Relaxed structures from a DFT study of these cases:
- the reaction O-H* + Ru(EtCp)2 → O-Ru(EtCp)* + EtCpH (Ru(EtCp)2 = bis(ethylcyclopentadienyl)ruthenium) at a full inhibitor layer of acetic acid (bound by AcOH + OH* → C2H3O2* + H2O; 3.4 per nm²), less one molecule per cell, on amorphous SiO2 with 4.1 OH per nm²
- bis(ethylcyclopentadienyl)ruthenium adsorbed on a full inhibitor layer of acetic acid (bound by AcOH + OH* → C2H3O2* + H2O; 3.4 per nm²), less one molecule per cell, on amorphous SiO2 with 4.1 OH per nm²
- the reaction [C2H3O2]* + Ru(EtCp)2 → EtCp* + [C2H3O2]Ru(EtCp) (Ru(EtCp)2 = bis(ethylcyclopentadienyl)ruthenium) at a full inhibitor layer of acetic acid (bound by AcOH + OH* → C2H3O2* + H2O; 3.4 per nm²), less one molecule per cell, on amorphous SiO2 with 4.1 OH per nm²
- the reaction [C2H3O2]* + Ru(EtCp)2 → EtCp* + [C2H3O2]Ru(EtCp) (Ru(EtCp)2 = bis(ethylcyclopentadienyl)ruthenium) at a full inhibitor layer of acetic acid (bound by AcOH + OH* → C2H3O2* + H2O; 3.4 per nm²) on amorphous SiO2 with 4.1 OH per nm²
- the reaction O-H* + Ru(EtCp)2 → O-Ru(EtCp)* + EtCpH (Ru(EtCp)2 = bis(ethylcyclopentadienyl)ruthenium) at a full inhibitor layer of acetic acid (bound by AcOH + OH* → C2H3O2* + H2O; 3.4 per nm²) on amorphous SiO2 with 4.1 OH per nm²
- bis(ethylcyclopentadienyl)ruthenium adsorbed on a full inhibitor layer of acetic acid (bound by AcOH + OH* → C2H3O2* + H2O; 3.4 per nm²) on amorphous SiO2 with 4.1 OH per nm²

They can include metastable forms and reference structures, such as a clean host or a free molecule. Learned potentials proposed many of the starting structures, and made any amorphous part.

A slab (C24H40O65RuSi29), relaxed in r2SCAN+rVV10 with the first 34 atoms held:
159
Lattice="12.0481 0 0 -0.1842 12.0409 0 0 0 30" pbc="T T F"
H 6.495 8.504 6
H 1.397 2.37 6.221
H 5.891 4.253 6.189
H 11.44 11.547 6.235
O 0.269 11.591 6.618
O 0.771 2.226 6.933
O 8.161 3.645 7.092
H 10.633 4.226 7.212
Si 6.606 3.958 7.436
Si 6.571 8.685 7.449
Si 0.771 0.764 7.654
O 7.192 10.182 7.744
H 2.94 4.14 7.884
Si 9.444 3.98 8.027
O 5.941 2.668 8.148
O 7.549 7.546 8.092
O 5.076 8.57 8.086
O 2.237 0.405 8.21
O 6.488 5.182 8.481
O 9.145 0.083 8.704
O 11.695 0.874 8.784
O 9.067 5.368 8.81
O 3.884 10.753 8.875
O 9.703 2.679 8.951
Si 7.654 6.183 8.968
Si 7.948 10.878 9.001
Si 3.326 0.06 9.346
Si 10.2 1.178 9.301
Si 4.285 9.267 9.312
O 8.806 9.659 9.647
O 2.968 8.441 9.835
O 6.863 11.426 10.101
O 5.329 9.28 10.562
O 2.308 11.819 10.685
Si 3.004 4.301 9.328
O 3.008 5.896 9.468
O 4.473 1.164 9.662
Si 5.353 2.522 9.656
O 4.371 3.749 9.988
O 1.794 3.588 10.137
O 7.31 6.464 10.519
Si 2.846 7.024 10.583
O 6.541 2.662 10.761
O 10.339 1.108 10.907
Si 9.201 9.479 11.216
O 1.414 6.776 11.304
O 10.689 10.007 11.477
O 11.748 3.286 11.57
O 4.135 7.04 11.587
Si 1.32 3.316 11.666
O 9.006 7.97 11.745
Si 7.11 11.488 11.709
O 9.051 3.181 11.771
Si 10.467 2.376 11.922
Si 4.973 8.405 11.923
O 7.9 0.891 12.049
Si 7.6 2.473 11.965
Si 7.667 7.079 11.963
Si 2.004 0.295 12.132
O 8.199 10.384 12.093
O 1.98 1.926 12.21
O 0.309 11.838 12.314
O 6.409 7.96 12.525
O 1.759 4.568 12.626
O 5.882 11.263 12.745
Si 1.222 6.101 12.781
Si 11.435 10.616 12.773
O 4.002 9.254 12.895
O 7.966 5.916 13.032
O 2.748 11.607 13.241
O 0.267 9.376 13.309
O 10.757 1.823 13.412
O 7.048 2.86 13.448
O 11.754 6.066 13.385
O 1.961 7.222 13.71
O 10.365 11.241 13.85
Si 3.348 10.287 13.965
H 5.534 4.846 14.063
Si 1.152 8.495 14.338
Si 10.23 0.691 14.417
Si 5.887 11.376 14.382
Si 8.54 5.705 14.528
H 5.088 6.49 14.492
O 9.208 4.241 14.61
O 8.68 1.023 14.705
Si 7.335 1.917 14.747
O 6.111 0.874 14.809
O 9.69 6.827 14.839
C 5.179 5.475 14.884
Si 11.27 6.532 14.876
O 2.279 9.498 14.897
O 7.152 10.476 14.939
O 4.527 10.756 14.953
H 4.212 5.123 15.235
O 0.061 7.845 15.355
H 9.405 3.911 15.518
O 1.604 5.036 15.586
H 9.506 9.634 15.58
O 0.695 12.038 15.606
O 7.411 5.964 15.671
O 10.874 0.843 15.927
O 11.481 5.364 16.032
C 6.173 5.454 15.998
O 7.238 2.757 16.136
H 5.666 8.76 16.163
C 7.701 10.58 16.184
C 0.635 4.787 16.263
H 8.352 8.568 16.347
C 0.029 0.401 16.36
C 8.78 9.572 16.391
H 3.369 7.403 16.523
O 7.333 11.402 16.984
O 9.216 3.208 17.078
O 5.979 5.061 17.111
C 5.369 8.258 17.071
C 8.061 2.862 17.203
H 2.331 10.81 17.161
H 11.736 3.237 17.346
C 4.142 7.551 17.265
H 1.49 3.242 17.445
C 0.587 3.846 17.416
H 9.259 9.731 17.354
H 0.299 9.604 17.498
H 4.742 11.89 17.634
H 1.212 8.152 17.833
C 0.118 0.448 17.852
C 2.85 10.79 18.107
H 1.152 0.543 18.173
H 11.599 11.54 18.234
H 11.538 1.238 18.255
H 0.505 4.426 18.338
C 6.113 8.182 18.288
C 0.501 8.856 18.267
H 7.105 1.471 18.449
C 4.131 11.371 18.357
C 7.388 2.526 18.482
H 11.615 8.326 18.468
H 7.077 8.627 18.479
H 6.476 3.117 18.559
C 4.126 7.023 18.593
Ru 4.234 9.218 18.648
H 2.112 6.381 18.738
H 3.3 5.094 18.789
C 3.087 6.108 19.154
C 5.346 7.425 19.223
H 8.051 2.718 19.32
C 2.391 10.163 19.315
C 1.076 9.479 19.531
C 4.478 11.105 19.717
H 0.359 10.199 19.949
H 5.642 7.19 20.233
H 5.392 11.401 20.208
H 1.202 8.71 20.299
C 3.408 10.363 20.306
C 3.02 6.1 20.676
H 2.2 5.474 21.031
H 3.943 5.71 21.108
H 2.874 7.112 21.059
H 3.366 10.008 21.325

A slab (C24H40O65RuSi29), relaxed in r2SCAN+rVV10 with the first 34 atoms held:
159
Lattice="12.0481 0 0 -0.1842 12.0409 0 0 0 30" pbc="T T F"
H 6.495 8.504 6
H 1.397 2.37 6.221
H 5.891 4.253 6.189
H 11.44 11.547 6.236
O 0.269 11.591 6.618
O 0.771 2.226 6.933
O 8.161 3.645 7.092
H 10.633 4.226 7.212
Si 6.606 3.958 7.436
Si 6.571 8.685 7.449
Si 0.771 0.764 7.654
O 7.192 10.182 7.744
H 2.94 4.14 7.884
Si 9.444 3.98 8.027
O 5.941 2.668 8.148
O 7.549 7.546 8.092
O 5.076 8.57 8.086
O 2.237 0.405 8.21
O 6.488 5.182 8.481
O 9.145 0.083 8.704
O 11.695 0.874 8.784
O 9.067 5.368 8.81
O 3.884 10.753 8.875
O 9.703 2.679 8.951
Si 7.654 6.183 8.968
Si 7.948 10.878 9.001
Si 3.326 0.06 9.346
Si 10.2 1.178 9.301
Si 4.285 9.267 9.312
O 8.806 9.659 9.647
O 2.968 8.441 9.835
O 6.863 11.426 10.101
O 5.329 9.28 10.562
O 2.308 11.819 10.685
Si 2.999 4.297 9.33
O 2.985 5.891 9.483
O 4.472 1.165 9.659
Si 5.351 2.521 9.657
O 4.372 3.751 9.987
O 1.791 3.57 10.131
O 7.306 6.461 10.517
Si 2.84 7.028 10.591
O 6.537 2.647 10.768
O 10.337 1.104 10.908
Si 9.204 9.476 11.213
O 1.412 6.801 11.326
O 10.69 9.999 11.475
O 11.742 3.284 11.571
O 4.136 7.038 11.585
Si 1.315 3.312 11.663
O 9.01 7.965 11.737
Si 7.109 11.48 11.711
O 9.045 3.176 11.767
Si 10.463 2.372 11.923
Si 4.974 8.403 11.924
Si 7.599 2.461 11.97
Si 7.67 7.079 11.956
Si 2.005 0.292 12.135
O 7.903 0.879 12.073
O 8.198 10.375 12.092
O 1.97 1.923 12.211
O 0.318 11.81 12.303
O 6.412 7.955 12.523
O 1.755 4.576 12.606
O 5.881 11.249 12.745
Si 1.216 6.104 12.795
Si 11.431 10.606 12.775
O 4.005 9.238 12.908
O 7.982 5.914 13.02
O 2.78 11.606 13.217
O 0.232 9.357 13.339
O 10.74 1.829 13.417
O 11.745 6.07 13.396
O 7.058 2.853 13.456
O 1.953 7.216 13.741
O 10.358 11.246 13.843
H 5.635 5.007 13.864
Si 3.349 10.288 13.963
Si 10.247 0.694 14.436
H 4.95 6.53 14.41
Si 1.143 8.492 14.367
Si 5.892 11.36 14.383
Si 8.533 5.708 14.522
O 9.179 4.236 14.628
C 5.172 5.504 14.716
O 6.14 0.858 14.81
O 8.713 1.053 14.791
Si 7.345 1.92 14.763
Si 11.27 6.523 14.894
O 9.686 6.813 14.866
O 2.253 9.533 14.889
O 7.158 10.453 14.932
H 4.243 5.009 14.99
O 4.529 10.748 14.958
O 1.01 0.383 15.188
O 0.052 7.835 15.387
H 9.382 3.912 15.536
O 1.55 4.875 15.464
O 7.369 5.985 15.635
H 9.448 9.558 15.64
O 10.974 0.756 15.924
C 6.094 5.545 15.892
O 11.482 5.337 16.036
C 0.225 0.412 16.103
O 7.177 2.793 16.135
C 0.607 4.679 16.192
C 7.64 10.529 16.205
H 8.28 8.524 16.431
C 8.716 9.526 16.447
H 3.178 6.425 16.661
H 4.951 8.463 16.802
O 5.788 5.283 17.02
O 7.214 11.322 17.007
O 9.154 3.218 17.098
C 7.98 2.937 17.212
C 3.054 7.342 17.216
H 1.447 3.08 17.302
H 11.692 3.171 17.345
C 0.579 3.732 17.344
C 3.994 8.415 17.304
H 9.181 9.705 17.412
C 0.535 0.049 17.516
H 3.836 11.445 17.593
H 1.611 0.014 17.662
H -0.058 11.093 17.704
C 1.925 7.69 18.019
H 0.055 0.735 18.213
H 1.035 7.095 18.163
C 3.454 9.437 18.15
H 0.607 4.312 18.27
H 5.16 10.673 18.413
C 4.072 10.771 18.428
H 6.888 1.71 18.524
C 7.256 2.739 18.493
H 6.392 3.404 18.507
C 2.172 8.974 18.597
H 6.708 8.974 18.746
H 7.912 2.937 19.335
H 6.246 6.209 19.28
Ru 3.699 7.571 19.28
H 1.509 9.5 19.267
H 7.904 7.95 19.543
H 4.057 4.723 19.694
C 7.29 8.846 19.661
C 3.624 11.399 19.741
H 2.554 11.619 19.742
H 7.958 9.702 19.761
H 4.335 0.296 19.925
C 5.442 6.46 19.954
C 4.272 5.67 20.166
H 3.816 10.723 20.576
C 5.333 7.656 20.735
C 6.365 8.732 20.866
H 5.862 9.687 21.039
C 3.428 6.37 21.083
H 2.468 6.037 21.448
C 4.08 7.594 21.428
H 6.964 8.539 21.765
H 3.701 8.345 22.106

A slab (C24H40O65RuSi29), relaxed in r2SCAN+rVV10 with the first 34 atoms held:
159
Lattice="12.0481 0 0 -0.1842 12.0409 0 0 0 30" pbc="T T F"
H 6.495 8.504 6
H 1.397 2.37 6.221
H 5.891 4.253 6.189
H 11.44 11.547 6.236
O 0.269 11.591 6.618
O 0.771 2.226 6.933
O 8.161 3.645 7.092
H 10.633 4.226 7.212
Si 6.606 3.958 7.436
Si 6.571 8.685 7.449
Si 0.771 0.764 7.654
O 7.192 10.182 7.744
H 2.94 4.14 7.884
Si 9.444 3.98 8.027
O 5.941 2.668 8.148
O 7.549 7.546 8.092
O 5.076 8.57 8.086
O 2.237 0.405 8.21
O 6.488 5.182 8.481
O 9.145 0.083 8.704
O 11.695 0.874 8.784
O 9.067 5.368 8.81
O 3.884 10.753 8.875
O 9.703 2.679 8.951
Si 7.654 6.183 8.968
Si 7.948 10.878 9.001
Si 3.326 0.06 9.346
Si 10.2 1.178 9.301
Si 4.285 9.267 9.312
O 8.806 9.659 9.647
O 2.968 8.441 9.835
O 6.863 11.426 10.101
O 5.329 9.28 10.562
O 2.308 11.819 10.685
Si 3 4.294 9.329
O 2.991 5.888 9.477
O 4.473 1.164 9.659
Si 5.353 2.52 9.657
O 4.372 3.749 9.988
O 1.791 3.566 10.13
O 7.307 6.46 10.515
Si 2.84 7.026 10.585
O 6.539 2.649 10.768
O 10.332 1.105 10.91
Si 9.202 9.483 11.213
O 1.403 6.794 11.304
O 10.687 10.008 11.48
O 11.741 3.277 11.572
O 4.133 7.035 11.584
Si 1.314 3.306 11.661
O 9.016 7.97 11.731
Si 7.102 11.484 11.712
O 9.042 3.176 11.78
Si 10.459 2.371 11.929
Si 7.679 7.083 11.948
Si 4.974 8.4 11.925
Si 7.592 2.466 11.978
Si 2.001 0.286 12.136
O 7.895 0.883 12.081
O 8.191 10.376 12.091
O 1.969 1.919 12.214
O 0.31 11.814 12.308
O 6.414 7.943 12.517
O 1.751 4.575 12.599
O 5.869 11.255 12.738
Si 1.205 6.103 12.773
Si 11.413 10.62 12.787
O 4.001 9.241 12.898
O 8.009 5.917 13.006
O 2.762 11.592 13.223
O 10.734 1.84 13.431
O 11.737 6.063 13.383
O 0.2 9.369 13.373
O 7.04 2.869 13.456
H 5.428 5.328 13.626
O 1.939 7.223 13.71
O 10.328 11.263 13.838
Si 3.349 10.276 13.965
Si 10.221 0.706 14.444
Si 1.131 8.487 14.362
Si 5.879 11.37 14.376
Si 8.504 5.732 14.53
C 5.075 5.532 14.64
H 4.055 5.905 14.611
O 9.094 4.248 14.704
O 6.115 0.873 14.795
O 8.692 1.083 14.799
Si 7.317 1.94 14.768
Si 11.278 6.493 14.893
O 9.696 6.792 14.892
O 2.259 9.506 14.891
O 7.161 10.483 14.915
O 4.52 10.757 14.956
O 0.969 0.271 15.234
H 5.117 4.584 15.179
C 5.971 6.532 15.293
O 0.073 7.796 15.397
O 1.593 4.897 15.455
O 7.254 6.082 15.526
H 9.319 3.928 15.607
O 5.651 7.628 15.66
H 9.422 9.542 15.731
O 10.941 0.741 15.937
O 11.497 5.267 15.993
C 0.171 0.333 16.135
C 0.634 4.622 16.133
O 7.142 2.779 16.169
C 7.591 10.517 16.204
H 8.161 8.495 16.347
C 8.622 9.477 16.471
H 3.037 7.773 16.665
O 7.163 11.315 17.002
H 1.437 2.913 17.092
O 9.142 3.127 17.118
C 7.978 2.809 17.234
H 11.69 3.065 17.204
C 0.596 3.591 17.211
H 5.169 5.089 17.458
H 9.01 9.585 17.48
C 0.255 11.996 17.555
C 2.739 7.896 17.695
H 5.196 9.247 17.662
H 4.065 10.563 17.705
H 11.824 11.031 17.746
H 1.324 11.894 17.719
H 0.995 6.511 17.918
H 6.666 7.446 17.951
H -0.005 0.676 18.24
H 0.684 4.101 18.174
H 8.118 5.42 18.151
C 4.471 9.744 18.312
H 6.946 1.42 18.423
C 1.683 7.21 18.366
C 7.31 2.447 18.509
C 4.995 5.249 18.511
H 9.014 6.871 18.584
C 3.368 8.784 18.626
H 6.442 3.092 18.663
C 8.182 6.228 18.88
C 6.871 7.014 18.934
H 3.346 3.801 18.961
H 8.004 2.542 19.339
C 4.024 4.566 19.307
C 5.713 6.165 19.348
Ru 3.593 6.708 19.303
H 6.026 10.907 19.255
C 5.157 10.315 19.545
H 6.97 7.851 19.631
C 1.66 7.652 19.722
H 8.421 5.788 19.851
C 2.697 8.62 19.881
H 4.482 10.958 20.114
H 5.49 9.515 20.21
H 0.967 7.331 20.484
C 4.131 5.057 20.644
C 5.168 6.038 20.666
H 2.93 9.147 20.793
H 3.545 4.732 21.489
H 5.501 6.589 21.533

A slab (C10H22O65Si29), relaxed in r2SCAN+rVV10 with the first 34 atoms held:
126
Lattice="12.0481 0 0 -0.1842 12.0409 0 0 0 27.5" pbc="T T F"
H 6.495 8.504 6
H 1.397 2.37 6.221
H 5.891 4.253 6.189
H 11.44 11.547 6.235
O 0.269 11.591 6.618
O 0.771 2.226 6.933
O 8.161 3.645 7.092
H 10.633 4.226 7.212
Si 6.606 3.958 7.436
Si 6.571 8.685 7.449
Si 0.771 0.764 7.654
O 7.192 10.182 7.743
H 2.94 4.14 7.884
Si 9.444 3.98 8.027
O 5.941 2.668 8.148
O 7.549 7.546 8.092
O 5.076 8.57 8.086
O 2.237 0.405 8.21
O 6.488 5.182 8.481
O 9.145 0.083 8.704
O 11.695 0.874 8.784
O 9.067 5.368 8.81
O 3.884 10.753 8.875
O 9.703 2.679 8.951
Si 7.654 6.183 8.968
Si 7.948 10.878 9
Si 3.326 0.06 9.347
Si 10.2 1.178 9.301
Si 4.285 9.267 9.312
O 8.806 9.659 9.647
O 2.968 8.441 9.835
O 6.863 11.426 10.101
O 5.329 9.28 10.562
O 2.308 11.819 10.685
Si 3.002 4.297 9.329
O 2.996 5.891 9.476
O 4.472 1.164 9.66
Si 5.352 2.521 9.655
O 4.373 3.749 9.988
O 1.795 3.573 10.135
O 7.31 6.459 10.517
Si 2.842 7.026 10.585
O 6.542 2.651 10.76
O 10.334 1.103 10.909
Si 9.202 9.483 11.214
O 1.405 6.788 11.304
O 10.688 10.004 11.485
O 11.746 3.276 11.57
O 4.132 7.038 11.587
Si 1.319 3.307 11.664
O 9.015 7.97 11.733
Si 7.104 11.487 11.711
O 9.049 3.18 11.765
Si 10.463 2.371 11.922
Si 4.975 8.402 11.927
Si 7.599 2.472 11.966
Si 7.678 7.082 11.951
Si 2.001 0.285 12.136
O 7.897 0.888 12.077
O 8.194 10.381 12.091
O 1.975 1.919 12.215
O 0.307 11.821 12.304
O 6.415 7.946 12.518
O 1.75 4.572 12.61
O 5.873 11.26 12.741
Si 1.209 6.103 12.775
Si 11.42 10.62 12.786
O 4.009 9.242 12.907
O 8.002 5.921 13.015
O 2.755 11.586 13.225
O 10.734 1.835 13.421
O 7.054 2.884 13.444
O 11.744 6.068 13.392
O 0.224 9.378 13.365
O 1.945 7.223 13.71
H 5.387 5.331 13.787
O 10.337 11.259 13.845
Si 3.355 10.279 13.974
Si 10.222 0.705 14.437
Si 1.146 8.491 14.36
Si 5.881 11.384 14.379
Si 8.529 5.718 14.526
Si 7.323 1.949 14.75
O 9.168 4.247 14.664
H 4.075 6.096 14.729
O 6.116 0.891 14.785
O 8.693 1.085 14.793
C 5.051 5.622 14.785
Si 11.279 6.515 14.894
O 9.697 6.811 14.878
O 2.273 9.5 14.906
O 7.165 10.507 14.926
O 4.522 10.774 14.961
O 0.967 0.288 15.234
H 4.99 4.704 15.374
C 6.05 6.543 15.402
O 0.081 7.814 15.398
O 1.585 4.915 15.508
H 9.375 3.929 15.569
O 7.297 5.968 15.564
H 9.388 9.525 15.726
O 5.847 7.656 15.791
O 10.938 0.764 15.932
O 11.487 5.31 16.017
C 0.172 0.379 16.136
O 7.157 2.809 16.137
C 0.616 4.665 16.182
C 7.584 10.545 16.22
H 8.131 8.532 16.44
C 8.616 9.509 16.496
O 7.141 11.338 17.015
O 9.134 3.182 17.127
C 7.967 2.866 17.214
H 1.433 3.01 17.228
H 11.677 3.073 17.191
C 0.553 3.647 17.271
H 9.041 9.659 17.485
C 0.451 0.059 17.568
H 1.339 12.03 17.731
H 11.855 11.133 17.792
H -0.007 0.793 18.228
H 0.521 4.165 18.233
H 7.011 1.451 18.427
C 7.266 2.513 18.477
H 6.329 3.067 18.546
H 7.902 2.711 19.335

A slab (C24H40O65RuSi29), relaxed in r2SCAN+rVV10 with the first 34 atoms held:
159
Lattice="12.0481 0 0 -0.1842 12.0409 0 0 0 30" pbc="T T F"
H 6.495 8.504 6
H 1.397 2.37 6.221
H 5.891 4.253 6.189
H 11.44 11.547 6.235
O 0.269 11.591 6.618
O 0.771 2.226 6.933
O 8.161 3.645 7.092
H 10.633 4.226 7.212
Si 6.606 3.958 7.436
Si 6.571 8.685 7.449
Si 0.771 0.764 7.654
O 7.192 10.182 7.744
H 2.94 4.14 7.884
Si 9.444 3.98 8.027
O 5.941 2.668 8.148
O 7.549 7.546 8.092
O 5.076 8.57 8.086
O 2.237 0.405 8.21
O 6.488 5.182 8.481
O 9.145 0.083 8.704
O 11.695 0.874 8.784
O 9.067 5.368 8.81
O 3.884 10.753 8.875
O 9.703 2.679 8.951
Si 7.654 6.183 8.968
Si 7.948 10.878 9.001
Si 3.326 0.06 9.346
Si 10.2 1.178 9.301
Si 4.285 9.267 9.312
O 8.806 9.659 9.647
O 2.968 8.441 9.835
O 6.863 11.426 10.101
O 5.329 9.28 10.562
O 2.308 11.819 10.685
Si 3.013 4.306 9.327
O 3.066 5.901 9.432
O 4.476 1.16 9.659
Si 5.355 2.516 9.658
O 4.367 3.735 9.994
O 1.792 3.646 10.169
O 7.353 6.407 10.546
Si 2.868 7.017 10.552
O 6.527 2.656 10.783
O 10.3 1.076 10.91
O 1.402 6.764 11.197
Si 9.2 9.458 11.214
O 11.72 3.238 11.549
O 10.696 9.975 11.457
O 4.128 7.034 11.582
Si 1.286 3.324 11.675
Si 7.102 11.465 11.708
O 9.039 3.169 11.754
O 8.999 7.957 11.754
Si 10.437 2.345 11.916
Si 4.964 8.411 11.923
Si 7.586 2.478 11.987
Si 7.68 7.035 12.005
Si 1.975 0.293 12.125
O 7.834 0.884 12.118
O 8.226 10.397 12.084
O 1.963 1.939 12.218
O 0.263 11.864 12.262
O 6.404 7.945 12.488
O 1.607 4.6 12.665
Si 1.105 6.165 12.67
Si 11.416 10.626 12.745
O 5.859 11.146 12.691
O 3.953 9.253 12.859
O 7.973 5.945 13.165
O 11.609 6.271 13.18
O 2.688 11.577 13.229
O 0.265 9.42 13.319
O 10.679 1.841 13.436
O 7.131 2.927 13.489
H 5.003 5.938 13.626
O 1.88 7.2 13.659
O 10.313 11.249 13.796
Si 3.31 10.26 13.961
Si 1.123 8.489 14.335
Si 5.838 11.327 14.319
Si 10.181 0.67 14.425
O 6.057 0.864 14.586
Si 7.275 1.885 14.73
C 5.158 5.937 14.707
O 8.664 1.06 14.822
Si 8.217 6.109 14.805
Si 11.219 6.566 14.755
O 9.672 6.869 14.931
O 2.259 9.467 14.906
O 7.151 10.538 14.923
O 4.462 10.814 14.928
H 0.382 2.868 14.963
H 5.795 5.088 14.954
C 5.78 7.246 15.121
H 4.18 5.852 15.181
O 7.123 7.308 15.208
O 0.914 0.093 15.28
O 0.018 7.837 15.331
H 4.521 2.955 15.395
O 5.122 8.22 15.384
H 2.07 3.021 15.526
O 11.678 5.177 15.522
C 1.034 3.275 15.732
O 8.131 4.875 15.756
O 10.902 0.705 15.915
C 0.887 4.758 15.852
H 9.526 10.103 15.906
C 0.111 0.265 16.162
O 7.069 2.57 16.189
O 1.751 5.505 16.227
C 7.504 10.675 16.229
H 10.336 3.335 16.326
H 8.459 8.81 16.37
C 4.682 2.83 16.468
C 8.697 9.854 16.57
H 4.508 1.773 16.687
H 0.752 2.833 16.691
C 6.087 3.178 16.821
H 3.996 3.464 17.023
O 6.899 11.4 16.981
H 5.628 6.231 17.192
C 10.139 3.417 17.382
C 0.348 0.032 17.617
H 8.969 10.003 17.612
H 8.831 1.657 17.744
O 6.356 3.974 17.71
H 8.224 7.27 17.808
H 1.218 11.887 17.799
H 5.782 7.799 17.939
H 11.63 11.2 17.925
Ru 8.415 4.56 17.986
H 11.251 5.303 17.968
H 3.325 7.445 17.971
C 9.302 2.552 18.119
C 6.038 6.74 18.065
H 12.029 0.878 18.2
C 10.558 4.516 18.217
C 7.528 6.578 18.262
H 3.654 5.135 18.818
C 3.152 7.207 19.022
H 2.082 7.027 19.144
C 5.431 6.161 19.309
H 7.17 1.122 19.419
C 9.122 3.12 19.432
C 3.96 5.98 19.45
C 9.941 4.298 19.48
C 7.718 6.054 19.554
H 3.425 8.081 19.618
H 6.357 2.639 19.826
C 7.046 1.879 20.197
C 6.411 5.779 20.151
H 8.582 6.267 20.165
H 10.067 4.919 20.353
H 3.722 5.697 20.479
C 8.379 2.515 20.579
H 9.025 1.758 21.043
H 6.592 1.393 21.061
H 6.265 5.312 21.118
H 8.221 3.286 21.338

A slab (C17H30O65RuSi29), relaxed in r2SCAN+rVV10 with the first 34 atoms held:
142
Lattice="12.0481 0 0 -0.1842 12.0409 0 0 0 30" pbc="T T F"
H 6.495 8.504 6
H 1.397 2.37 6.221
H 5.891 4.253 6.189
H 11.44 11.547 6.235
O 0.269 11.591 6.618
O 0.771 2.226 6.933
O 8.161 3.645 7.092
H 10.633 4.226 7.212
Si 6.606 3.958 7.436
Si 6.571 8.685 7.449
Si 0.771 0.764 7.654
O 7.192 10.182 7.744
H 2.94 4.14 7.884
Si 9.444 3.98 8.027
O 5.941 2.668 8.148
O 7.549 7.546 8.092
O 5.076 8.57 8.086
O 2.237 0.405 8.21
O 6.488 5.182 8.481
O 9.145 0.083 8.704
O 11.695 0.874 8.784
O 9.067 5.368 8.81
O 3.884 10.753 8.875
O 9.703 2.679 8.951
Si 7.654 6.183 8.968
Si 7.948 10.878 9.001
Si 3.326 0.06 9.346
Si 10.2 1.178 9.301
Si 4.285 9.267 9.312
O 8.806 9.659 9.647
O 2.968 8.441 9.835
O 6.863 11.426 10.101
O 5.329 9.28 10.562
O 2.308 11.819 10.685
Si 3.003 4.294 9.325
O 3.006 5.889 9.452
O 4.473 1.163 9.661
Si 5.353 2.52 9.659
O 4.37 3.746 9.99
O 1.792 3.572 10.131
O 7.332 6.432 10.534
Si 2.846 7.017 10.567
O 6.528 2.648 10.784
O 10.319 1.092 10.913
Si 9.22 9.474 11.209
O 1.402 6.769 11.265
O 10.71 9.992 11.488
O 11.744 3.252 11.571
O 4.135 7.023 11.569
Si 1.317 3.302 11.659
O 9.01 7.969 11.725
Si 7.112 11.464 11.709
O 9.038 3.173 11.756
Si 10.449 2.365 11.92
Si 4.963 8.398 11.91
Si 7.588 2.473 11.989
Si 7.671 7.083 11.973
Si 2.004 0.281 12.14
O 7.846 0.88 12.122
O 8.245 10.406 12.083
O 1.979 1.917 12.216
O 0.312 11.815 12.327
O 6.406 7.98 12.492
O 1.739 4.571 12.602
Si 1.199 6.109 12.744
O 5.889 11.122 12.711
Si 11.4 10.627 12.804
O 3.958 9.216 12.875
O 7.964 6.01 13.133
O 2.765 11.589 13.232
O 11.729 6.084 13.34
O 10.673 1.87 13.443
O 0.168 9.388 13.438
O 7.11 2.905 13.487
O 1.935 7.243 13.659
O 10.31 11.299 13.838
Si 3.342 10.257 13.957
Si 5.902 11.281 14.343
Si 1.132 8.475 14.369
Si 10.19 0.729 14.465
H 4.386 7.17 14.525
O 6.094 0.815 14.621
H 5.478 5.78 14.588
H 4.602 3.072 14.737
Si 8.245 6.24 14.736
Si 7.264 1.896 14.756
O 8.68 1.132 14.896
Si 11.263 6.501 14.851
O 9.732 6.918 14.862
O 2.263 9.491 14.902
O 4.542 10.686 14.937
O 7.219 10.508 14.952
O 0.99 0.394 15.22
C 5.031 6.579 15.178
O 7.289 7.486 15.265
O 1.587 4.963 15.44
O 0.124 7.739 15.417
O 8.06 4.942 15.588
C 4.534 3.017 15.827
C 6.047 7.496 15.798
O 10.946 0.757 15.941
O 11.449 5.204 15.881
H 9.49 9.873 15.869
C 0.601 4.611 16.044
H 4.395 6.169 15.96
C 0.187 0.378 16.119
H 4.287 1.982 16.068
O 6.928 2.671 16.171
H 3.76 3.701 16.163
C 7.55 10.686 16.271
C 5.838 3.39 16.438
O 5.788 8.266 16.688
C 8.75 9.9 16.669
H 1.389 2.813 16.843
H 8.418 8.873 16.829
O 6.916 11.418 16.985
H 11.663 3.005 17.061
C 0.58 3.509 17.054
O 5.949 4.328 17.218
C 0.28 11.979 17.518
Ru 7.919 5.019 17.648
H 9.16 10.308 17.59
H 11.875 10.994 17.66
H 1.351 11.902 17.682
H 9.824 7.153 17.751
H 0.75 3.943 18.043
H -0.005 0.61 18.236
H 9.093 2.106 18.186
H 10.649 4.678 18.379
C 9.293 6.443 18.369
C 9.732 5.135 18.709
H 7.36 7.506 18.845
C 7.987 6.633 18.958
H 10.56 2.378 19.138
C 9.501 2.12 19.2
C 8.714 4.503 19.526
H 9.426 1.11 19.605
C 7.664 5.454 19.708
C 8.75 3.114 20.081
H 7.721 2.774 20.228
H 6.74 5.274 20.237
H 9.21 3.141 21.076
